Relaxed point defects in Ta5N6 (P63/mcm)

Each is one defect in a periodic cell, named by the atoms that it adds and removes. Nearby atoms may have rearranged, and its site needn't be the most stable one. Unless it was free, the lattice is the bulk crystal's, which may come from another functional.

Rh in place of one Ta atom (N48RhTa39, net moment 1.7 μB), relaxed in r2SCAN:
88
Lattice="-10.3705 0 0 5.1852 -8.9811 0 0 0 10.4211" pbc="T T T"
Ta -2.781 -7.376 0
Ta 2.781 -7.376 0
Ta 0 -6.053 0
Rh -5.185 -5.987 0
Ta -5.185 -3.211 0
Ta 0 -2.994 0
Ta -7.721 -1.464 0
Ta -2.65 -1.464 0
N -1.793 -8.973 1.258
N 3.413 -8.962 1.255
N 0.904 -7.432 1.258
N -1.723 -6.035 1.255
N 0.802 -4.495 1.256
N -6.875 -2.965 1.255
N -1.702 -2.938 1.256
N -4.296 -1.557 1.258
N -9.471 -1.548 1.256
N -4.259 -7.49 1.359
N 3.421 -6.038 1.359
N -4.347 -4.434 1.359
Ta 1.676 -8.967 2.605
Ta -6.022 -7.528 2.629
Ta -0.85 -7.537 2.605
Ta -3.433 -5.942 2.629
Ta 1.717 -5.94 2.637
Ta -6.101 -4.492 2.629
Ta -0.918 -4.491 2.609
Ta -3.41 -3.007 2.637
Ta 1.755 -3.04 2.609
Ta -6.011 -1.459 2.605
Ta -0.838 -1.451 2.609
Ta -8.677 -0.033 2.637
N -4.3 -7.47 3.958
N 0.868 -7.453 3.955
N -1.705 -6.025 3.954
N 3.459 -6.013 3.958
N -4.344 -4.48 3.958
N 0.809 -4.483 3.954
N -6.892 -2.955 3.954
N -1.694 -2.95 3.954
N -4.295 -1.516 3.955
N 0.885 -1.548 3.954
N -6.943 -0.013 3.955
N -1.773 -0.001 3.954
Ta -2.61 -7.474 5.211
Ta 2.61 -7.474 5.211
Ta -5.185 -5.987 5.211
Ta 0 -6.003 5.211
Ta -5.185 -3.013 5.211
Ta 0 -2.994 5.211
Ta -7.764 -1.489 5.211
Ta -2.606 -1.489 5.211
N -0.868 -7.453 6.466
N 4.3 -7.47 6.463
N -3.459 -6.013 6.463
N 1.705 -6.025 6.467
N -6.027 -4.48 6.463
N -0.809 -4.483 6.467
N -3.478 -2.955 6.467
N 1.694 -2.95 6.467
N -6.075 -1.516 6.466
N -0.885 -1.548 6.467
N -8.598 -0.001 6.467
N -3.428 -0.013 6.466
Ta -1.676 -8.967 7.816
Ta -4.348 -7.528 7.792
Ta 0.85 -7.537 7.816
Ta -6.938 -5.942 7.792
Ta -1.717 -5.94 7.784
Ta -4.27 -4.492 7.792
Ta 0.918 -4.491 7.812
Ta -6.96 -3.007 7.784
Ta -1.755 -3.04 7.812
Ta -4.36 -1.459 7.816
Ta 0.838 -1.451 7.812
Ta -1.693 -0.033 7.784
N 4.259 -7.49 9.062
N -3.421 -6.038 9.062
N -6.023 -4.434 9.062
N -3.413 -8.962 9.166
N 1.793 -8.973 9.163
N -0.904 -7.432 9.163
N 1.723 -6.035 9.166
N -0.802 -4.495 9.165
N -3.495 -2.965 9.166
N -8.669 -2.938 9.165
N -6.075 -1.557 9.163
N -0.899 -1.548 9.165

Rh in place of one N atom (N47RhTa40), relaxed in r2SCAN:
88
Lattice="-10.3705 0 0 5.1852 -8.9811 0 0 0 10.4211" pbc="T T T"
Ta 2.624 -7.469 0.008
Ta -0.003 -5.997 0.033
Ta -5.188 -2.984 0.033
Ta -2.562 -1.512 0.008
N -4.293 -7.45 1.251
N 0.896 -7.446 1.275
N -6.89 -6.015 1.277
N -1.7 -6.028 1.266
N -4.355 -4.489 1.265
N 0.83 -4.492 1.265
N -6.886 -2.953 1.266
N -1.705 -2.966 1.277
N -9.478 -1.531 1.251
N -4.289 -1.535 1.275
N -6.943 0 1.278
N -1.774 0 1.271
Ta -6.026 -7.523 2.599
Ta -0.83 -7.524 2.61
Ta -3.419 -5.942 2.586
Ta 1.758 -5.939 2.614
Ta -6.088 -4.496 2.606
Ta -0.903 -4.485 2.606
Ta -8.605 -3.039 2.586
Ta -3.427 -3.042 2.614
Ta -6.016 -1.457 2.61
Ta -0.841 -1.459 2.599
Ta -8.679 0 2.591
Ta -3.502 0 2.614
N -4.296 -7.414 3.901
N -1.701 -6.024 3.937
N -4.36 -4.496 3.949
N 0.825 -4.485 3.949
N -6.886 -2.957 3.937
N 0.889 -1.567 3.901
N -6.942 0 3.942
N 0.886 -7.444 3.952
N -6.88 -6.022 3.96
N -1.695 -2.959 3.96
N -4.299 -1.537 3.952
N -1.775 0 3.959
Ta 2.58 -7.457 5.203
Ta -5.12 -6.003 5.206
Ta -0.02 -5.991 5.219
Ta -5.205 -2.99 5.219
Ta 0.065 -2.978 5.206
Ta -2.605 -1.524 5.203
Ta -2.497 -7.507 5.284
Ta -7.682 -1.474 5.284
Rh -9.621 0 5.764
N -0.811 -7.44 6.505
N 4.256 -7.407 6.49
N -3.47 -5.995 6.499
N 1.716 -6.024 6.493
N -5.98 -4.497 6.488
N -0.795 -4.484 6.488
N -3.469 -2.957 6.493
N 1.715 -2.986 6.499
N -0.929 -1.574 6.49
N -5.996 -1.541 6.505
N -3.386 0 6.485
Ta 0.865 -7.526 7.839
Ta -6.939 -5.934 7.84
Ta -1.738 -5.939 7.825
Ta -4.258 -4.478 7.837
Ta 0.927 -4.503 7.837
Ta -6.923 -3.042 7.825
Ta -1.754 -3.047 7.84
Ta -4.32 -1.455 7.839
Ta -6.813 0 7.755
Ta -4.369 -7.478 7.877
Ta 0.816 -1.503 7.877
Ta -1.681 0 7.854
N -8.597 0 9.077
N 4.295 -7.461 9.178
N -0.88 -7.445 9.164
N -3.439 -5.986 9.183
N 1.717 -6.027 9.182
N -5.993 -4.481 9.174
N -0.808 -4.501 9.174
N -8.625 -2.995 9.183
N -3.468 -2.954 9.182
N -6.065 -1.536 9.164
N -0.89 -1.52 9.178
N -3.4 0 9.178
Ta -2.581 -7.521 10.385
Ta -5.174 -5.997 10.417
Ta 0.011 -2.984 10.417
Ta -7.766 -1.46 10.385
